Relaxed crystal structures

Tl3Ga5Te8 (P422), relaxed in r2SCAN:
{"group": "P422", "cell": {"a": 8.515, "c": 6.847}, "sites": [["Tl", "1a", 0, 0, 0], ["Tl", "1b", 0, 0, 0.5], ["Tl", "1c", 0.5, 0.5, 0], ["Ga", "1d", 0.5, 0.5, 0.5], ["Ga", "2e", 0.5, 0, 0], ["Ga", "2f", 0.5, 0, 0.5], ["Te", "8p", 0.171, 0.3343, 0.7483]]}
